Relaxed point defects in ZnGaAlO4 (Imma)

Each is one defect in a periodic cell, named by the atoms that it adds and removes. Nearby atoms may have rearranged, and its site needn't be the most stable one. Unless it was free, the lattice is the bulk crystal's, which may come from another functional.

Cr in place of one Ga atom (Al12CrGa11O48Zn12, charge +2, atomic moments summing to 0.9 μB), loosely relaxed in r2SCAN:
84
Lattice="5.7602 0 -8.2198 5.7602 0 8.2198 2.8801 -8.7524 4.1099" pbc="T T T"
Zn 5.757 -1.495 -5.122
O 7.316 -4.387 -4.258
O 4.2 -1.451 -3.962
O 7.321 -1.458 -3.967
Zn 5.754 -4.368 -3.069
O 8.657 -8.616 -2.204
O 8.629 -6.068 -2.182
O 8.653 -2.738 -2.113
Al 4.321 -1.455 -2.052
Al 7.189 -1.461 -2.055
Al 10.057 -1.445 -2.063
O 2.863 -0.171 -2.115
O 8.642 -0.183 -2.123
Al 7.178 -7.302 -2.036
O 5.78 -6.031 -2.015
O 5.756 -2.733 -1.99
O 5.756 -0.181 -1.986
Zn 8.621 -4.398 -1.055
O 7.101 -7.304 -0.161
O 10.181 -7.3 -0.165
O 7.088 -1.461 -0.154
O 4.426 -1.458 -0.148
O 10.227 -1.391 -0.127
O 1.279 -1.322 -0.093
Ga 5.76 -5.832 -0.007
Ga 11.49 -2.964 0.005
Ga 5.76 -2.922 -0.008
Cr 0.011 -0.004 0.003
O 4.431 -4.381 0.142
O 7.086 -4.388 0.136
O 10.178 -4.384 0.137
Zn 8.609 -1.469 1.05
Zn 8.642 -7.29 1.053
Zn 2.935 -1.455 1.081
O 5.759 -5.652 1.984
O 11.523 -5.647 1.98
Al 4.336 -4.367 2.045
O 5.763 -3.097 1.976
O 11.516 -3.088 1.962
O 2.885 -5.658 2.136
O 8.637 -5.65 2.128
Al 1.441 -4.373 2.052
Al 7.2 -4.373 2.051
Al 10.064 -4.383 2.059
O 2.879 -3.098 2.124
O 8.642 -3.095 2.117
Zn 11.48 -7.291 3.031
Zn 5.757 -1.455 3.049
Zn 5.794 -7.277 3.05
O 4.221 -4.369 3.968
O 7.314 -4.358 3.967
O 9.968 -4.365 3.96
Ga 8.641 -8.748 4.105
Ga 2.902 -5.792 4.09
Ga 8.64 -5.826 4.112
Ga 2.887 -2.911 4.113
Ga 8.64 -2.914 4.109
O 4.181 -7.357 4.237
O 13.132 -7.419 4.196
O 9.976 -7.288 4.249
O 7.312 -7.286 4.258
O 4.22 -1.449 4.27
O 7.3 -1.443 4.258
Zn 5.779 -4.352 5.157
O 8.644 -8.565 6.087
O 8.645 -6.012 6.094
O 8.619 -2.714 6.116
Al 7.221 -1.44 6.13
O 5.76 -8.563 6.228
O 11.539 -8.573 6.214
Al 4.35 -7.293 6.169
Al 7.214 -7.284 6.159
Al 10.079 -7.29 6.152
O 5.752 -6.006 6.22
O 5.775 -2.68 6.285
O 5.749 -0.134 6.303
Zn 8.644 -4.375 7.173
O 7.083 -7.29 8.071
O 10.203 -7.295 8.062
Ga 5.761 -8.749 8.217
Ga 11.52 -8.75 8.214
Ga 5.757 -5.841 8.215
O 7.082 -4.359 8.363
Zn 8.647 -7.258 9.229
